Relaxed surfaces of Co5Pt7 (Cm)

Miller indices refer to the conventional cell with roughly a = 11.5 Å, b = 3.8 Å, c = 8.5 Å, beta = 116.5°. A slab's termination, or an adsorbate's site, needn't be the most stable one. Unless it was free, the lattice is the bulk crystal's, which may come from another functional.

A (311) slab (25 Co and 35 Pt atoms, net moment 64.5 μB), relaxed in r2SCAN with the first 12 atoms held:
60
Lattice="8.0444 0 0 -0.0768 9.3433 0 0 0 23.1872" pbc="T T F"
Pt 7.806 6.103 11.502
Co 6.414 8.328 11.539
Co 2.54 1.334 11.642
Pt 3.875 3.697 11.639
Pt 2.549 6.109 11.628
Co 5.212 6.129 11.591
Co 3.819 8.415 11.585
Pt 1.211 8.465 11.641
Pt 5.215 1.277 11.673
Co 7.943 1.343 11.686
Pt 1.169 3.633 11.654
Pt 6.562 3.667 11.667
Pt 1.254 0.617 7.202
Pt 3.922 0.576 7.23
Pt 6.591 0.554 7.238
Pt 5.185 3.015 7.156
Pt 7.997 3.067 7.228
Pt 6.574 5.409 7.234
Co 2.567 2.955 7.303
Co 3.898 5.321 7.341
Pt 2.477 7.599 7.276
Co 1.084 5.428 7.383
Co 7.88 7.611 7.408
Co 5.27 7.69 7.402
Pt 2.464 4.553 9.312
Pt 5.261 4.568 9.45
Co 7.918 4.601 9.363
Co 1.104 6.812 9.374
Co 6.516 6.875 9.407
Co 2.51 9.128 9.438
Co 5.183 9.131 9.434
Pt 1.226 2.112 9.481
Pt 3.893 2.074 9.471
Pt 6.597 2.168 9.459
Pt 3.899 6.923 9.458
Pt 7.838 9.088 9.485
Co 3.73 0.493 13.721
Pt 5.079 7.641 13.685
Co 1.19 0.605 13.784
Pt 6.599 0.635 13.814
Pt 1.158 5.247 13.81
Pt 6.498 5.186 13.823
Pt 7.87 7.641 13.807
Co 2.477 7.686 13.838
Pt 2.498 2.805 13.863
Co 7.876 2.848 13.87
Co 5.217 2.885 13.868
Pt 3.846 5.214 13.861
Co 1.034 1.996 15.817
Co 6.513 2.155 15.85
Co 2.477 4.414 15.945
Co 5.186 4.395 15.923
Co 7.834 9.163 15.888
Pt 3.905 2.131 15.984
Pt 7.876 4.31 16.024
Pt 1.153 6.783 16.044
Pt 6.483 6.766 16.039
Pt 2.403 9.16 15.963
Pt 5.169 9.162 16.039
Pt 3.803 6.758 16.056

A (31-3) slab (25 Co and 35 Pt atoms, net moment 64.5 μB), relaxed in r2SCAN with the first 12 atoms held:
60
Lattice="8.0444 0 0 2.757 9.3441 0 0 0 23.1657" pbc="T T F"
Pt 7.972 1.428 11.506
Co 5.297 1.477 11.548
Pt 6.645 3.789 11.518
Co 9.285 8.578 11.501
Co 2.656 1.439 11.572
Pt 1.307 3.825 11.574
Pt 3.994 3.789 11.554
Pt 2.7 6.198 11.641
Co 5.363 6.239 11.647
Pt 7.958 6.315 11.592
Co 6.69 8.564 11.599
Pt 4.082 8.528 11.664
Pt 4.044 6.944 7.136
Pt 2.612 0.03 7.211
Pt 6.734 2.24 7.221
Pt 5.306 4.485 7.181
Pt 6.759 6.925 7.192
Pt 9.412 6.899 7.163
Pt 8.152 9.257 7.219
Co 4.07 2.211 7.304
Co 8.078 4.507 7.29
Co 2.681 4.599 7.27
Co 10.795 9.329 7.345
Co 1.237 2.188 7.372
Co 1.212 0.745 9.317
Pt 2.64 2.963 9.316
Co 8.011 2.982 9.34
Pt 9.343 5.337 9.338
Co 6.676 0.743 9.37
Co 5.39 2.983 9.363
Pt 6.698 5.337 9.376
Pt 4.017 5.382 9.401
Pt 2.644 7.84 9.403
Co 8.109 7.798 9.427
Pt 4.059 0.722 9.483
Pt 5.426 7.754 9.475
Pt 1.286 2.234 13.741
Pt 3.928 2.249 13.7
Co 6.542 7.044 13.716
Pt 7.995 9.251 13.669
Pt 6.638 2.279 13.764
Pt 8.057 4.654 13.823
Pt 5.244 4.771 13.763
Co 3.978 7.033 13.818
Pt 9.403 7.015 13.817
Co 5.334 9.255 13.798
Co 10.758 9.273 13.827
Co 2.66 4.726 13.861
Co 3.903 5.502 15.812
Co 2.691 7.794 15.807
Co 7.961 7.763 15.825
Co 7.959 3.092 15.92
Co 9.381 5.476 15.872
Pt 5.294 7.744 15.934
Pt 1.223 0.714 15.972
Pt 6.606 0.66 15.97
Pt 3.902 0.753 15.997
Pt 5.286 3.134 15.996
Pt 2.545 3.228 15.984
Pt 6.703 5.497 15.953

A (001) slab (10 Co and 14 Pt atoms, net moment 25.4 μB), relaxed in r2SCAN with the first 12 atoms held:
24
Lattice="3.819 0 0 -1.9095 5.6477 0 0 0 27.5423" pbc="T T F"
Pt 1.91 1.833 10.778
Co 0 3.783 10.826
Co 1.91 5.608 10.843
Pt 1.91 3.752 12.739
Pt 0 5.592 12.719
Pt 0 1.862 12.781
Pt 1.91 1.909 14.762
Co 0 3.766 14.799
Pt 1.91 5.525 14.83
Co 0 5.478 16.631
Pt 0 1.941 16.683
Co 1.91 3.719 16.676
Pt 0 3.811 7.13
Pt 1.91 1.753 7.174
Co 0 0.021 7.262
Co 0 1.825 8.929
Pt 1.91 3.842 9.034
Co 0 5.616 9.024
Pt 1.91 5.583 18.415
Co 1.91 1.842 18.479
Co 0 3.732 18.534
Pt 0 1.863 20.331
Pt 1.91 3.707 20.343
Pt 0 5.598 20.392

A (40-1) slab (20 Co and 28 Pt atoms, net moment 51.7 μB), relaxed in r2SCAN with the first 18 atoms held:
48
Lattice="3.819 0 0 1.9095 15.4187 0 0 0 25.1556" pbc="T T F"
Pt 3.819 13.114 10.674
Pt 1.91 15.025 10.877
Pt 1.91 1.579 11.072
Pt 3.819 3.57 11.288
Co 1.91 5.37 11.389
Pt 3.819 7.152 11.655
Pt 1.91 9.239 11.979
Co 3.819 11.099 12.224
Co 1.91 12.905 12.44
Co 3.819 14.762 12.716
Pt 3.819 1.389 12.953
Co 1.91 3.285 13.217
Pt 3.819 5.06 13.477
Pt 1.91 6.972 13.68
Pt 3.819 8.944 13.875
Pt 1.91 10.934 14.09
Co 3.819 12.735 14.192
Pt 1.91 14.517 14.458
Co 3.819 0.34 7.221
Pt 1.91 2.166 7.358
Co 3.819 3.95 7.638
Pt 1.91 5.678 7.872
Pt 3.819 7.618 8.065
Pt 1.91 9.57 8.256
Pt 3.819 11.562 8.517
Co 1.91 13.366 8.705
Pt 3.819 15.13 8.74
Pt 3.819 1.896 9.195
Co 1.91 3.789 9.531
Co 3.819 5.535 9.655
Co 1.91 7.379 9.826
Pt 3.819 9.417 10.131
Co 1.91 11.318 10.367
Pt 1.91 1.181 14.799
Co 3.819 3.041 15.082
Co 1.91 4.898 15.229
Co 3.819 6.705 15.557
Pt 1.91 8.675 15.783
Co 3.819 10.573 15.948
Pt 1.91 12.514 16.273
Pt 3.819 14.39 16.514
Pt 3.819 0.922 16.69
Co 3.819 4.7 16.837
Pt 1.91 2.966 16.852
Pt 1.91 6.405 17.289
Pt 3.819 8.563 17.643
Co 1.91 10.359 17.617
Co 3.819 12.029 17.776

A (010) slab (30 Co and 42 Pt atoms, net moment 76.9 μB), relaxed in r2SCAN:
72
Lattice="8.5275 0 0 3.5415 10.1354 0 0 0 23.7675" pbc="T T F"
Pt 5.843 0.774 7.088
Pt 0.905 2.356 7.148
Pt 6.854 3.467 7.118
Pt 4.198 4.17 7.105
Pt 5.186 6.741 7.107
Pt 10.959 7.566 7.092
Co 3.325 1.683 7.247
Pt 10.039 4.963 7.199
Co 8.524 8.397 7.235
Co 11.902 10.081 7.194
Co 7.638 5.862 7.346
Co 5.856 9.462 7.253
Pt 7.652 1.66 9.003
Pt 4.984 2.508 9.008
Co 2.449 3.313 8.998
Co 5.984 5.053 8.958
Pt 3.351 5.877 8.985
Co 9.292 6.667 9.01
Pt 6.885 7.57 9.039
Pt 4.301 8.526 9.004
Pt 10.189 9.22 9.032
Co 1.618 0.851 9.098
Co 8.393 4.293 9.056
Pt 7.589 10.115 9.052
Pt 5.875 0.806 10.933
Co 3.254 1.666 10.941
Pt 4.162 4.159 10.919
Pt 10.078 5.017 10.94
Co 7.68 5.924 10.9
Pt 5.157 6.691 10.91
Pt 10.981 7.56 10.934
Co 5.901 9.403 10.925
Co 12.051 10.128 10.907
Pt 9.366 2.47 10.955
Pt 6.804 3.499 10.951
Co 8.512 8.333 10.951
Pt 4.946 2.493 12.833
Co 2.478 3.266 12.816
Co 8.394 4.335 12.843
Pt 3.382 5.874 12.835
Co 9.289 6.734 12.827
Pt 6.873 7.538 12.812
Pt 4.311 8.567 12.816
Pt 10.196 9.227 12.849
Pt 7.585 10.085 12.828
Co 1.645 0.856 12.867
Pt 7.65 1.623 12.858
Co 6.017 5.06 12.861
Pt 9.378 2.502 14.729
Pt 4.155 4.152 14.735
Pt 10.082 5.047 14.715
Co 7.652 5.918 14.67
Co 5.9 9.361 14.711
Pt 5.844 0.809 14.783
Co 3.258 1.599 14.758
Pt 6.794 3.459 14.763
Pt 5.159 6.727 14.764
Pt 11.019 7.576 14.759
Co 8.484 8.381 14.77
Co 12.019 10.121 14.81
Co 1.603 0.795 16.421
Co 2.489 3.329 16.532
Co 8.349 4.394 16.515
Co 9.359 6.75 16.521
Co 5.868 5.014 16.573
Pt 6.939 7.424 16.62
Pt 4.361 8.534 16.649
Pt 7.546 10.031 16.568
Pt 7.679 1.674 16.661
Pt 4.924 2.498 16.676
Pt 3.35 5.842 16.679
Pt 10.233 9.238 16.663

A (11-2) slab (20 Co and 28 Pt atoms, net moment 52.1 μB), relaxed in r2SCAN with the first 19 atoms held:
48
Lattice="5.9618 0 0 0.0505 9.7422 0 0 0 25.3148" pbc="T T F"
Pt 3.062 9.319 10.659
Pt 2.42 6.696 10.882
Pt 1.764 4.03 11.065
Pt 1.125 1.343 11.239
Co 0.451 8.576 11.516
Pt 5.845 6.033 11.834
Pt 5.297 3.242 11.965
Co 4.701 0.646 12.228
Co 4.135 7.841 12.522
Co 3.567 5.238 12.793
Pt 2.942 2.503 12.935
Co 2.411 9.617 13.179
Pt 1.839 7.08 13.5
Pt 1.197 4.457 13.724
Pt 0.54 1.791 13.906
Pt 5.914 8.846 14.08
Co 5.19 6.337 14.357
Pt 4.622 3.794 14.675
Pt 4.074 1.003 14.806
Pt 5.358 7.079 7.369
Co 5.944 9.686 7.375
Co 4.705 4.373 7.68
Pt 4.248 1.795 7.877
Pt 3.607 8.949 7.979
Pt 2.999 6.276 8.171
Pt 2.374 3.521 8.462
Co 1.787 1.032 8.698
Pt 0.609 5.462 9.031
Pt 1.191 8.23 8.962
Co 5.973 2.883 9.359
Co 5.29 0.278 9.708
Co 4.806 7.477 9.916
Pt 4.188 4.783 10.127
Co 3.611 2.105 10.362
Co 3.536 8.162 15.077
Co 2.95 5.641 15.301
Co 2.294 2.954 15.585
Pt 1.674 0.309 15.836
Co 1.154 7.464 16.068
Pt 0.538 4.904 16.344
Pt 5.89 2.268 16.675
Pt 5.325 9.331 16.827
Pt 4.711 6.708 16.929
Co 4.026 4.151 17.092
Pt 3.443 1.573 17.453
Co 2.396 5.973 17.598
Pt 2.901 8.486 17.59
Co 1.871 3.454 17.865

A (310) slab (25 Co and 35 Pt atoms, net moment 64.5 μB), relaxed in r2SCAN with the first 24 atoms held:
60
Lattice="8.0444 0 0 2.6428 8.1077 0 0 0 26.3567" pbc="T T F"
Pt 9.251 7.431 11.01
Pt 3.912 7.497 11.013
Pt 6.599 7.46 11.032
Pt 5.201 1.742 11.532
Co 2.606 1.743 11.626
Pt 7.988 1.714 11.655
Co 3.809 3.874 12.171
Co 9.258 3.946 12.239
Pt 6.65 3.978 12.307
Pt 2.532 6.044 12.921
Co 7.902 6.107 12.906
Co 5.261 6.104 12.951
Pt 3.889 0.209 13.541
Pt 6.594 0.276 13.544
Pt 1.237 0.239 13.562
Pt 2.482 2.629 14.063
Pt 5.268 2.6 14.186
Co 7.931 2.629 14.156
Co 9.134 4.761 14.701
Co 6.539 4.832 14.769
Pt 3.931 4.864 14.837
Co 5.183 6.994 15.437
Pt 7.857 6.93 15.452
Co 2.542 6.991 15.481
Co 1.36 2.259 7.422
Pt 4.017 2.283 7.354
Co 6.534 2.256 7.504
Pt 7.934 4.321 7.884
Co 5.299 4.32 8.025
Co 2.656 4.359 8.029
Pt 3.924 6.486 8.444
Pt 6.634 6.583 8.431
Pt 9.293 6.533 8.464
Pt 7.935 0.757 8.907
Pt 2.645 0.743 9.026
Co 5.311 0.774 9.036
Co 6.56 2.962 9.718
Co 3.902 3.036 9.779
Pt 1.299 3.054 9.815
Co 2.57 5.211 10.382
Pt 5.25 5.166 10.417
Co 7.986 5.206 10.396
Pt 1.184 1.107 16.059
Pt 6.571 1.128 16.081
Pt 3.873 1.165 16.054
Pt 7.804 3.53 16.557
Pt 2.515 3.51 16.666
Co 5.18 3.471 16.685
Co 3.828 5.75 17.299
Co 6.494 5.654 17.276
Pt 9.256 5.82 17.468
Co 7.844 7.931 17.932
Co 10.556 7.928 17.886
Pt 5.198 7.784 17.952
Pt 1.146 2.004 18.625
Pt 3.853 2.025 18.628
Pt 6.504 2.004 18.619
Co 2.498 4.259 19.048
Pt 5.119 4.377 19.022
Pt 7.83 4.278 19.146

A (310) slab (25 Co and 35 Pt atoms, net moment 64.1 μB), relaxed in r2SCAN with the first 23 atoms held:
60
Lattice="8.0444 0 0 2.6428 8.1077 0 0 0 26.2724" pbc="T T F"
Pt 5.268 2.6 10.92
Co 7.931 2.629 10.89
Co 9.134 4.761 11.435
Co 6.539 4.832 11.503
Pt 3.931 4.864 11.571
Pt 7.857 6.93 12.186
Co 2.542 6.991 12.215
Co 5.183 6.994 12.171
Pt 1.169 1.096 12.805
Pt 6.562 1.125 12.827
Pt 3.875 1.162 12.808
Pt 7.806 3.515 13.327
Co 5.212 3.516 13.421
Pt 2.549 3.486 13.45
Co 6.414 5.647 13.966
Co 3.819 5.719 14.034
Pt 9.255 5.751 14.102
Pt 5.138 7.817 14.716
Co 7.867 7.877 14.746
Co 10.508 7.88 14.701
Pt 1.155 2.049 15.339
Pt 6.494 1.982 15.336
Pt 3.842 2.012 15.357
Pt 5.067 5.238 7.308
Co 2.482 5.249 7.386
Co 7.947 5.303 7.407
Pt 9.202 7.441 7.739
Pt 3.863 7.532 7.722
Pt 6.521 7.465 7.714
Pt 5.17 1.683 8.274
Co 2.564 1.656 8.411
Pt 8.006 1.71 8.355
Co 3.803 3.799 8.957
Pt 6.607 3.902 8.995
Co 9.196 3.926 9.027
Pt 2.51 6.06 9.714
Co 5.31 6.138 9.698
Co 7.919 6.058 9.692
Pt 3.895 0.204 10.281
Pt 1.228 0.254 10.309
Pt 6.598 0.292 10.3
Pt 2.475 2.626 10.819
Pt 5.071 4.386 15.836
Co 2.473 4.371 15.989
Pt 7.876 4.359 15.955
Co 3.605 6.521 16.438
Pt 6.531 6.609 16.55
Co 9.167 6.617 16.53
Co 5.175 0.653 17.232
Co 2.546 0.716 17.267
Pt 7.832 0.667 17.283
Pt 3.822 2.888 17.912
Pt 1.167 2.974 17.91
Pt 6.491 2.954 17.899
Pt 2.441 5.236 18.434
Co 7.851 5.277 18.364
Pt 5.208 5.176 18.496
Co 9.058 7.328 18.785
Pt 3.918 7.403 18.928
Co 6.514 7.4 18.855

A (20-1) slab (10 Co and 14 Pt atoms, net moment 25.9 μB), relaxed in r2SCAN with the first 10 atoms held:
24
Lattice="3.819 0 0 1.9095 7.8802 0 0 0 24.6817" pbc="T T F"
Co 1.91 7.013 10.285
Pt 3.819 5.188 10.717
Pt 1.91 3.122 11.157
Co 3.819 1.363 11.542
Pt 3.819 7.524 12.088
Pt 1.91 5.587 12.594
Pt 3.819 3.674 13.114
Pt 1.91 1.816 13.604
Co 3.819 0.064 13.992
Pt 3.819 6.078 14.419
Pt 3.819 4.12 7.2
Pt 1.91 2.291 7.683
Pt 3.819 0.44 8.158
Co 3.819 6.53 8.468
Pt 1.91 4.819 8.861
Co 3.819 2.72 9.393
Co 1.91 0.929 9.879
Co 1.91 4.116 14.924
Co 3.819 2.307 15.261
Co 1.91 0.426 15.802
Pt 1.91 6.517 16.284
Pt 3.819 4.455 16.627
Co 1.91 2.66 16.778
Pt 3.819 1.069 17.408

A (111) slab (20 Co and 28 Pt atoms, net moment 52.2 μB), relaxed in r2SCAN with the first 19 atoms held:
48
Lattice="5.9618 0 0 2.3428 9.0452 0 0 0 26.0378" pbc="T T F"
Pt 4.64 8.18 10.773
Pt 1.713 1.798 11.244
Co 2.861 6.375 11.2
Pt 7.108 4.447 11.73
Co 8.216 8.88 11.762
Pt 6.527 7.043 12.244
Pt 5.247 2.384 12.287
Pt 4.572 5.122 12.674
Co 3.533 0.473 12.807
Co 3.916 7.602 13.231
Pt 2.892 3.051 13.308
Co 2.294 5.761 13.744
Pt 1.074 1.065 13.834
Pt 6.452 3.728 14.304
Co 7.599 8.305 14.261
Co 4.65 1.764 14.822
Pt 5.885 6.377 14.791
Pt 4.024 4.313 15.348
Pt 5.304 8.972 15.305
Pt 7.653 8.194 7.28
Co 6.343 3.895 7.374
Co 4.735 1.733 7.786
Pt 5.751 6.347 7.785
Pt 5.266 8.937 8.113
Co 4.084 4.508 8.377
Pt 2.399 2.557 8.503
Co 3.496 6.948 8.796
Pt 0.567 0.473 9.178
Pt 1.775 5.156 9.157
Pt 5.827 3.136 9.64
Co 7.123 7.63 9.735
Co 5.171 5.674 10.217
Pt 4.097 1.122 10.253
Co 3.489 3.831 10.654
Pt 3.355 7.042 15.722
Co 2.303 2.422 15.828
Co 0.37 0.455 16.244
Pt 1.623 5.015 16.357
Co 6.943 7.589 16.845
Pt 5.752 2.952 16.926
Co 4.004 1.187 17.273
Pt 5.218 5.597 17.562
Co 3.395 3.675 17.763
Pt 4.682 8.249 17.895
Pt 1.737 1.789 18.27
Pt 2.751 6.272 18.397
Pt 8.11 8.9 18.601
Co 1.192 4.289 18.716

A (30-1) slab (30 Co and 42 Pt atoms, net moment 77.4 μB), relaxed in r2SCAN with the first 24 atoms held:
72
Lattice="3.819 0 0 0 22.9553 0 0 0 23.8609" pbc="T T F"
Pt 1.91 0.002 10.921
Co 0 21.156 10.875
Pt 0 2.113 10.988
Co 1.91 3.989 11.004
Co 0 5.808 10.998
Co 1.91 7.684 11.045
Pt 0 9.744 11.031
Pt 0 17.355 11.023
Pt 1.91 19.357 10.994
Co 1.91 11.658 11.062
Pt 0 13.452 11.103
Pt 1.91 15.374 11.071
Co 1.91 5.853 12.758
Pt 0 7.654 12.804
Pt 1.91 2.051 12.906
Pt 0 4.054 12.877
Pt 1.91 9.765 12.871
Co 0 11.641 12.887
Co 1.91 13.46 12.881
Co 0 15.336 12.928
Pt 1.91 17.396 12.913
Co 0 19.31 12.944
Pt 0 0.07 12.954
Pt 1.91 21.104 12.986
Pt 1.91 7.688 7.216
Pt 0 9.795 7.181
Pt 0 17.443 7.229
Pt 1.91 0.024 7.3
Pt 0 1.984 7.252
Pt 1.91 4.001 7.284
Co 0 5.848 7.331
Co 0 13.505 7.291
Co 1.91 15.452 7.33
Co 1.91 19.288 7.321
Pt 0 21.032 7.338
Co 1.91 11.66 7.375
Co 1.91 13.536 9.025
Pt 0 15.353 9.011
Co 0 0 9.075
Pt 1.91 2.058 9.132
Co 0 3.977 9.146
Pt 1.91 9.723 9.126
Pt 0 11.714 9.084
Pt 1.91 17.441 9.081
Co 1.91 21.103 9.118
Pt 1.91 5.796 9.233
Pt 0 7.73 9.189
Co 0 19.35 9.206
Co 0 13.534 14.631
Pt 1.91 11.707 14.725
Pt 1.91 15.336 14.679
Co 0 21.153 14.742
Co 1.91 0.02 14.845
Pt 0 2.019 14.837
Co 1.91 3.907 14.824
Pt 0 9.715 14.808
Pt 0 17.443 14.771
Co 1.91 19.305 14.84
Pt 0 5.808 14.871
Pt 1.91 7.72 14.917
Co 1.91 21.159 16.379
Co 0 3.892 16.516
Co 1.91 5.605 16.499
Co 0 7.845 16.627
Co 0 11.661 16.619
Pt 1.91 13.485 16.629
Pt 0 19.448 16.609
Pt 0 22.897 16.606
Pt 1.91 2.102 16.703
Pt 1.91 9.759 16.726
Pt 0 15.404 16.655
Pt 1.91 17.389 16.676
